Relaxed surfaces of Be2Si2As3P (C2)

Miller indices refer to the conventional cell with roughly a = 11.8 Å, b = 5.3 Å, c = 5.3 Å, beta = 116.4°. A slab's termination, or an adsorbate's site, needn't be the most stable one. Unless it was free, the lattice is the bulk crystal's, which may come from another functional.

A (30-1) slab with H added as an adsorbate (12 As, 8 Be, 1 H, 4 P and 8 Si atoms, net moment 1 μB), relaxed in r2SCAN with the first 16 atoms held:
33
Lattice="5.283 0 0 0 14.9217 0 0 0 19.6001" pbc="T T F"
As 1.329 3.671 5.495
As 1.356 11.252 5.496
P 1.428 0.004 5.637
As 1.309 7.406 5.579
Be 2.423 1.805 6.143
Be 2.453 13.162 6.121
Si 2.437 5.452 6.24
Si 2.422 9.331 6.193
Si 0.28 0.035 7.502
As 4.148 1.947 7.526
Si 0.177 11.25 7.549
Be 0.178 3.79 7.559
Be 0.04 7.397 7.568
As 4.053 13.113 7.616
P 4.158 5.576 7.679
As 4.126 9.286 7.723
As 1.421 7.52 9.365
P 1.505 11.222 9.432
Si 2.847 1.867 9.518
As 1.424 3.759 9.492
Be 2.676 9.385 9.541
Si 2.846 5.644 9.572
Be 2.831 12.989 9.56
As 1.503 14.838 9.571
Si 5.058 11.26 10.882
Be 5.106 3.799 11.003
Be 5.057 14.83 10.963
P 4.293 1.862 11.22
Si 0.089 7.485 11.297
As 3.927 9.359 11.489
As 3.985 5.6 11.612
As 3.945 13.067 11.623
H 0.986 7.518 12.482

A (30-1) slab with H added as an adsorbate (12 As, 8 Be, 1 H, 4 P and 8 Si atoms, net moment 1 μB), relaxed in r2SCAN with the first 16 atoms held:
33
Lattice="5.283 0 0 0 14.9217 0 0 0 19.6001" pbc="T T F"
As 1.329 3.671 5.495
As 1.356 11.252 5.496
P 1.428 0.004 5.637
As 1.309 7.406 5.579
Be 2.423 1.805 6.143
Be 2.453 13.162 6.121
Si 2.437 5.452 6.24
Si 2.422 9.331 6.193
Si 0.28 0.035 7.502
As 4.148 1.947 7.526
Si 0.177 11.25 7.549
Be 0.178 3.79 7.559
Be 0.04 7.397 7.568
As 4.053 13.113 7.616
P 4.158 5.576 7.679
As 4.126 9.286 7.723
As 1.433 7.52 9.373
P 1.504 11.224 9.431
Si 2.814 1.865 9.477
As 1.412 3.761 9.489
Be 2.681 9.39 9.536
Si 2.848 5.635 9.573
Be 2.828 12.998 9.555
As 1.492 14.833 9.569
Si 5.06 11.268 10.885
Be 5.113 3.797 11
Be 5.07 14.838 10.959
P 4.223 1.867 11.272
Si 0.062 7.478 11.276
As 3.943 9.359 11.508
As 3.982 5.585 11.623
As 3.942 13.084 11.615
H 3.24 1.879 12.291

A (30-1) slab with H added as an adsorbate (12 As, 8 Be, 1 H, 4 P and 8 Si atoms, net moment 1 μB), relaxed in r2SCAN with the first 16 atoms held:
33
Lattice="5.283 0 0 0 14.9217 0 0 0 19.6001" pbc="T T F"
As 1.329 3.671 5.495
As 1.356 11.252 5.496
P 1.428 0.004 5.637
As 1.309 7.406 5.579
Be 2.423 1.805 6.143
Be 2.453 13.162 6.121
Si 2.437 5.452 6.24
Si 2.422 9.331 6.193
Si 0.28 0.035 7.502
As 4.148 1.947 7.526
Si 0.177 11.25 7.549
Be 0.178 3.79 7.559
Be 0.04 7.397 7.568
As 4.053 13.113 7.616
P 4.158 5.576 7.679
As 4.126 9.286 7.723
As 1.476 7.527 9.388
P 1.523 11.201 9.41
As 1.405 3.7 9.483
Be 2.722 9.403 9.53
Be 2.744 13.013 9.484
Si 2.924 1.868 9.591
Si 2.813 5.564 9.55
As 1.501 14.886 9.556
Be 5.119 0.205 10.976
Be 5.085 3.648 10.98
Si 5.074 7.455 10.954
Si 0.158 11.159 11.191
As 4.157 13.122 11.248
P 4.028 1.907 11.496
As 3.955 9.357 11.543
As 3.985 5.535 11.603
H 3.399 12.946 12.536

A (30-1) slab with H added as an adsorbate (12 As, 8 Be, 1 H, 4 P and 8 Si atoms, net moment 1 μB), relaxed in r2SCAN with the first 16 atoms held:
33
Lattice="5.283 0 0 0 14.9217 0 0 0 19.6001" pbc="T T F"
As 1.329 3.671 5.495
As 1.356 11.252 5.496
P 1.428 0.004 5.637
As 1.309 7.406 5.579
Be 2.423 1.805 6.143
Be 2.453 13.162 6.121
Si 2.437 5.452 6.24
Si 2.422 9.331 6.193
Si 0.28 0.035 7.502
As 4.148 1.947 7.526
Si 0.177 11.25 7.549
Be 0.178 3.79 7.559
Be 0.04 7.397 7.568
As 4.053 13.113 7.616
P 4.158 5.576 7.679
As 4.126 9.286 7.723
As 1.434 7.541 9.38
P 1.501 11.225 9.432
As 1.424 3.687 9.481
Si 2.765 5.601 9.483
Be 2.695 9.405 9.526
Be 2.814 13.014 9.546
Si 2.928 1.833 9.594
As 1.496 14.858 9.573
Si 5.056 11.35 10.883
Be 5.048 0.063 10.955
Be 5.15 3.508 11.005
Si 0.133 7.643 11.326
As 4.251 5.565 11.358
P 4.028 1.845 11.5
As 3.913 9.431 11.52
As 3.954 13.147 11.604
H 3.238 5.689 12.466

A (30-1) slab (12 As, 8 Be, 4 P and 8 Si atoms), relaxed in r2SCAN with the first 16 atoms held:
32
Lattice="5.283 0 0 0 14.9217 0 0 0 19.6001" pbc="T T F"
As 1.329 3.671 5.495
As 1.356 11.252 5.496
P 1.428 0.004 5.637
As 1.309 7.406 5.579
Be 2.423 1.805 6.143
Be 2.453 13.162 6.121
Si 2.437 5.452 6.24
Si 2.422 9.331 6.193
Si 0.28 0.035 7.502
As 4.148 1.947 7.526
Si 0.177 11.25 7.549
Be 0.178 3.79 7.559
Be 0.04 7.397 7.568
As 4.053 13.113 7.616
P 4.158 5.576 7.679
As 4.126 9.286 7.723
As 1.485 7.52 9.378
P 1.517 11.23 9.422
As 1.41 3.694 9.485
Be 2.683 9.41 9.53
Be 2.819 13.017 9.54
Si 2.92 1.85 9.599
Si 2.818 5.556 9.551
As 1.506 14.86 9.575
Si 5.066 7.476 10.91
Si 5.079 11.354 10.862
Be 5.063 0.082 10.958
Be 5.094 3.643 10.981
P 4.066 1.881 11.465
As 3.951 9.401 11.52
As 3.998 5.556 11.605
As 3.972 13.135 11.606

A (100) slab (18 As, 12 Be, 6 P and 12 Si atoms), relaxed in r2SCAN+rVV10:
48
Lattice="5.272 0 0 0 10.5319 0 0 0 29.6363" pbc="T T F"
As 3.599 0.467 6.873
As 1.898 2.326 6.897
Si 0.121 1.361 8.187
Si 4.672 5.854 8.443
Be 2.56 3.79 8.455
Be 2.903 9.67 8.477
As 3.979 7.908 9.399
P 1.363 5.266 9.53
P 1.35 0.013 9.568
As 4.032 2.661 9.633
Be 2.665 1.262 10.826
Be 2.641 6.543 10.764
Si 0.095 9.196 10.843
Si 0.152 3.97 10.945
As 4.024 0.072 12.17
As 1.435 2.513 12.234
As 4.016 5.385 12.183
As 1.407 7.779 12.174
Be 0.033 1.341 13.531
Si 2.763 3.923 13.542
Be 0.039 6.628 13.529
Si 2.74 9.182 13.519
As 1.302 0 14.818
P 4.111 2.625 14.825
As 1.304 5.266 14.818
P 4.111 7.907 14.811
Si 2.74 1.35 16.117
Be 0.039 3.904 16.107
Si 2.763 6.609 16.094
Be 0.033 9.191 16.105
As 1.435 8.019 17.402
As 1.407 2.753 17.463
As 4.016 5.147 17.453
As 4.024 10.46 17.466
Si 0.152 6.562 18.691
Si 0.095 1.335 18.793
Be 2.665 9.27 18.81
Be 2.641 3.988 18.872
As 4.032 7.871 20.003
P 1.363 5.266 20.106
P 1.35 10.518 20.068
As 3.979 2.624 20.237
Be 2.903 0.862 21.16
Si 4.672 4.678 21.193
Be 2.56 6.742 21.181
Si 0.121 9.171 21.449
As 1.898 8.206 22.739
As 3.599 10.065 22.764

A (11-1) slab (15 As, 10 Be, 5 P and 10 Si atoms), relaxed in r2SCAN+rVV10 with the first 16 atoms held:
40
Lattice="6.4334 0 0 -2.1294 6.0827 0 0 0 30.7729" pbc="T T F"
As 4.759 2.201 12.519
Be 2.689 6.038 12.528
Si 0.527 3.005 12.633
As 0.557 5.353 12.656
As 3.764 5.346 14.391
Be 1.58 0.044 14.452
P 1.552 2.221 14.495
Si 3.682 2.992 14.451
As 0.469 5.243 16.245
Be 0.529 2.997 16.253
As 4.83 2.313 16.381
Si 2.671 6.047 16.359
As 1.604 2.306 18.117
Be 3.724 3.085 18.178
P 3.696 5.262 18.221
Si -0.608 6.034 18.177
P 1.467 2.279 6.811
As 3.64 5.392 6.842
Be 1.338 0.251 7.391
Si 3.334 3.14 7.408
Be 0.603 3 8.727
As 0.483 5.234 8.795
As 4.896 2.317 8.9
Si 2.682 6.051 8.885
As 1.612 2.302 10.655
Be 3.738 3.095 10.732
Si -0.602 6.027 10.733
P 3.695 5.268 10.769
As 4.72 2.213 19.98
Be 2.67 6.052 19.962
Si 0.497 2.999 20.072
As 0.533 5.352 20.127
As 3.783 5.358 21.846
P 1.53 2.213 21.939
Si 3.659 3.008 21.943
Be 1.619 0.033 22.004
Be 0.249 3.209 23.314
Si 4.371 0.112 23.363
As 4.684 2.343 23.946
As 0.318 5.293 24.048

A (11-1) slab (15 As, 10 Be, 5 P and 10 Si atoms), relaxed in r2SCAN+rVV10 with the first 16 atoms held:
40
Lattice="6.4334 0 0 -2.1294 6.0827 0 0 0 30.7586" pbc="T T F"
As 1.62 2.305 12.538
Be 3.74 3.084 12.598
P 3.712 5.261 12.641
Si -0.592 6.033 12.598
As 4.759 2.201 14.391
Be 2.689 6.038 14.4
Si 0.527 3.005 14.505
As 0.557 5.353 14.528
Be 1.58 0.044 16.324
Si 3.682 2.992 16.323
As 3.764 5.346 16.264
P 1.552 2.221 16.367
Be 0.529 2.997 18.126
As 0.469 5.243 18.117
Si 2.671 6.047 18.231
As 4.83 2.313 18.254
As 0.449 5.41 6.733
As 4.702 2.294 6.83
Be 4.494 0.139 7.423
Si 0.282 3.298 7.463
Si 3.691 2.999 8.83
As 3.789 5.354 8.835
Be -0.508 6.069 8.775
P 1.576 2.178 8.892
As 0.486 5.251 10.646
Be 0.533 2.993 10.682
As 4.827 2.329 10.793
Si 2.688 6.06 10.796
As 1.586 2.326 19.979
Be 3.712 3.077 20.044
Si -0.602 6.052 20.041
P 3.701 5.263 20.105
As 4.76 2.16 21.871
Be 2.71 5.979 21.924
Si 0.501 3.025 21.966
As 0.552 5.368 21.979
Be 1.266 0.205 23.384
Si 3.428 3.313 23.369
P 1.487 2.314 23.845
As 3.618 5.452 24.03
